Be3La2AsP3 (P-6m2)

This crystal was modelled from Be3La2P4 (P-6m2; itself a randomly generated crystal) by replacing 25% of the P by As in an ordered pattern.

How was it computed?
We optimised the atoms and lattice with plane-wave PBE in VASP, keeping the symmetry.

Computing times, on virtual CPUs of a shared server
Method | k-points | One run
PBE (VASP) | 5×5×7 | 1.7 min on 1 CPU
One run is the wall time to compute the 9-atom cell from scratch, at fixed geometry with those k-points, plus any analysis of its bands, orbitals and charges, which differs between methods.

A machine-learned potential finds that this structure, once disturbed, distorts and gains at least 30 meV per atom. The density of states is a broadened average over interpolated bands, and can be 20% or more from the value at the Fermi level itself. The formation energy's elemental references include orthorhombic P.

Where are the atoms?
Hexagonal, P-6m2 (No. 187), with a = 7.500 Å, c = 4.199 Å
Be 3j (0.1639, 0.3278, 0)
As 1a (0, 0, 0)
P 3j (0.0043, 0.5021, 0)
La 1f (2/3, 1/3, 1/2), 1d (1/3, 2/3, 1/2)

What does the calculation predict?
Method | Formation energy (eV/atom) | Volume per atom (Å³) | Density of states within 0.4 eV of E_F (states/eV per atom)
PBE | −0.659 | 22.73 | 0.21

It has no band gap in PBE.